Relaxed structures: Pd3AuSn6

Films of Pd3AuSn6 with (11-20) faces were cut to different thicknesses. Each has the bulk's composition, and bare surfaces. Indices refer to the conventional cell of the ordered crystal (R-3m). The in-plane lattice was held at the bulk's, and all atoms relaxed.

The (11-20) surface of Pd3AuSn6 (R-3m), 4.4 Å film, relaxed in r2SCAN:
20
Lattice="13.3908 0.0005 0 -1.4562 7.5078 0 0 0 15.1948" pbc="T T F"
Sn 9.959 3.422 6.394
Pd -0.728 3.754 6.428
Sn 1.975 4.086 6.394
Sn 12.282 1.056 6.455
Sn -0.348 6.452 6.455
Sn 4.626 1.85 6.602
Sn 7.309 5.658 6.602
Pd 9.539 0.757 6.671
Pd 2.396 6.751 6.671
Au 6.695 0 7.085
Au 5.967 3.754 8.11
Pd 3.124 2.997 8.524
Pd 8.811 4.511 8.524
Sn 8.037 1.904 8.593
Sn 3.898 5.604 8.593
Sn 0.381 2.698 8.74
Sn 11.554 4.81 8.74
Pd 0 0 8.767
Sn 2.703 0.332 8.801
Sn 9.231 7.176 8.801

The (11-20) surface of Pd3AuSn6 (R-3m), 4.4 Å film, relaxed in PBEsol:
20
Lattice="13.3101 0.0003 0 -1.4476 7.4633 0 0 0 15.1948" pbc="T T F"
Sn 9.901 3.395 6.4
Pd -0.724 3.732 6.435
Sn 1.962 4.069 6.4
Sn 12.199 1.051 6.452
Sn -0.337 6.413 6.452
Sn 4.604 1.849 6.606
Sn 7.258 5.615 6.606
Pd 9.47 0.743 6.667
Pd 2.392 6.721 6.667
Au 6.655 0 7.063
Au 5.931 3.732 8.132
Pd 3.116 2.989 8.527
Pd 8.747 4.474 8.527
Sn 7.982 1.883 8.588
Sn 3.88 5.58 8.588
Sn 0.387 2.681 8.743
Sn 11.475 4.782 8.743
Pd 0 0 8.759
Sn 2.685 0.337 8.795
Sn 9.177 7.126 8.795

The (11-20) surface of Pd3AuSn6 (R-3m), 6.6 Å film, relaxed in r2SCAN:
30
Lattice="13.3908 0.0005 0 -1.4562 7.5078 0 0 0 17.3896" pbc="T T F"
Sn 12.161 1.063 6.278
Sn -0.226 6.446 6.278
Sn 9.942 3.303 6.392
Sn 1.992 4.206 6.392
Pd -0.728 3.754 6.607
Pd 9.426 0.645 6.663
Pd 2.509 6.863 6.663
Sn 4.788 2.021 6.77
Sn 7.147 5.487 6.77
Au 6.695 0 6.999
Pd 0 0 8.695
Sn 2.649 0.369 8.695
Sn 8.053 1.813 8.695
Sn 0.478 2.639 8.695
Pd 3.155 3.046 8.695
Au 5.967 3.754 8.695
Pd 8.78 4.463 8.695
Sn 11.456 4.869 8.695
Sn 3.882 5.695 8.695
Sn 9.286 7.14 8.695
Au 6.695 0 10.391
Sn 4.788 2.021 10.619
Sn 7.147 5.487 10.619
Pd 9.426 0.645 10.726
Pd 2.509 6.863 10.726
Pd -0.728 3.754 10.783
Sn 9.942 3.303 10.997
Sn 1.992 4.206 10.997
Sn 12.161 1.063 11.112
Sn -0.226 6.446 11.112

The (11-20) surface of Pd3AuSn6 (R-3m), 6.6 Å film, relaxed in PBEsol:
30
Lattice="13.3101 0.0003 0 -1.4476 7.4633 0 0 0 17.3896" pbc="T T F"
Sn 12.09 1.05 6.285
Sn -0.227 6.414 6.285
Sn 9.878 3.283 6.415
Sn 1.985 4.18 6.415
Pd -0.724 3.732 6.593
Pd 9.365 0.641 6.66
Pd 2.498 6.823 6.66
Sn 4.759 2.009 6.775
Sn 7.104 5.455 6.775
Au 6.655 0 6.992
Pd 0 0 8.695
Sn 2.641 0.363 8.695
Sn 7.995 1.79 8.695
Sn 0.457 2.625 8.695
Pd 3.133 3.033 8.695
Au 5.931 3.732 8.695
Pd 8.73 4.43 8.695
Sn 11.406 4.838 8.695
Sn 3.868 5.673 8.695
Sn 9.222 7.101 8.695
Au 6.655 0 10.398
Sn 4.759 2.009 10.615
Sn 7.104 5.455 10.615
Pd 9.365 0.641 10.73
Pd 2.498 6.823 10.73
Pd -0.724 3.732 10.797
Sn 9.878 3.283 10.975
Sn 1.985 4.18 10.975
Sn 12.09 1.05 11.104
Sn -0.227 6.414 11.104

The (11-20) surface of Pd3AuSn6 (R-3m), 8.8 Å film, relaxed in r2SCAN:
40
Lattice="13.3908 0.0005 0 -1.4562 7.5078 0 0 0 19.5844" pbc="T T F"
Sn 12.208 1.043 6.3
Sn 9.852 3.366 6.34
Sn 2.083 4.143 6.34
Sn -0.274 6.466 6.3
Pd -0.728 3.754 6.473
Pd 9.428 0.694 6.653
Sn 4.686 2.027 6.662
Sn 7.248 5.481 6.662
Pd 2.507 6.814 6.653
Au 6.695 0 6.947
Sn 0.497 2.664 8.579
Au 5.967 3.754 8.607
Sn 11.438 4.845 8.579
Sn 2.701 0.401 8.665
Sn 7.973 1.752 8.71
Sn 3.961 5.757 8.71
Sn 9.233 7.107 8.665
Pd 0 0 8.767
Pd 3.216 3.065 8.76
Pd 8.719 4.443 8.76
Pd 9.447 0.69 10.825
Pd -0.728 3.754 10.817
Pd 2.488 6.819 10.825
Sn 4.689 2.003 10.874
Sn 9.961 3.353 10.919
Sn 1.973 4.155 10.919
Sn 7.245 5.506 10.874
Au 6.695 0 10.978
Sn 12.166 1.091 11.005
Sn -0.231 6.418 11.005
Au 5.967 3.754 12.637
Sn 7.976 1.727 12.922
Pd 3.235 3.06 12.931
Pd 8.7 4.448 12.931
Sn 3.958 5.781 12.922
Pd 0 0 13.111
Sn 2.811 0.389 13.244
Sn 9.124 7.12 13.244
Sn 0.454 2.712 13.285
Sn 11.48 4.797 13.285

The (11-20) surface of Pd3AuSn6 (R-3m), 8.8 Å film, relaxed in PBEsol:
40
Lattice="13.3101 0.0003 0 -1.4476 7.4633 0 0 0 19.5844" pbc="T T F"
Sn 12.123 1.034 6.323
Sn -0.26 6.43 6.323
Sn 9.796 3.321 6.364
Sn 2.066 4.142 6.364
Pd -0.724 3.732 6.483
Pd 9.361 0.67 6.673
Sn 4.689 2.028 6.685
Sn 7.173 5.435 6.685
Pd 2.501 6.793 6.673
Au 6.655 0 6.925
Sn 0.489 2.651 8.588
Sn 11.373 4.813 8.588
Sn 2.69 0.416 8.682
Sn 7.903 1.707 8.735
Pd 3.198 3.075 8.746
Au 5.931 3.732 8.653
Pd 8.665 4.388 8.746
Sn 3.959 5.756 8.735
Sn 9.172 7.047 8.682
Pd 0 0 8.77
Pd 9.389 0.657 10.839
Sn 4.683 2.025 10.849
Pd -0.724 3.732 10.815
Sn 7.179 5.439 10.849
Pd 2.474 6.807 10.839
Au 6.655 0 10.931
Sn 9.896 3.316 10.902
Sn 1.967 4.148 10.902
Sn 12.097 1.081 10.997
Sn -0.235 6.383 10.997
Au 5.931 3.732 12.66
Sn 7.897 1.704 12.899
Pd 3.225 3.061 12.912
Pd 8.638 4.402 12.912
Sn 3.965 5.76 12.899
Pd 0 0 13.102
Sn 2.79 0.411 13.22
Sn 9.072 7.053 13.22
Sn 0.463 2.698 13.261
Sn 11.399 4.765 13.261
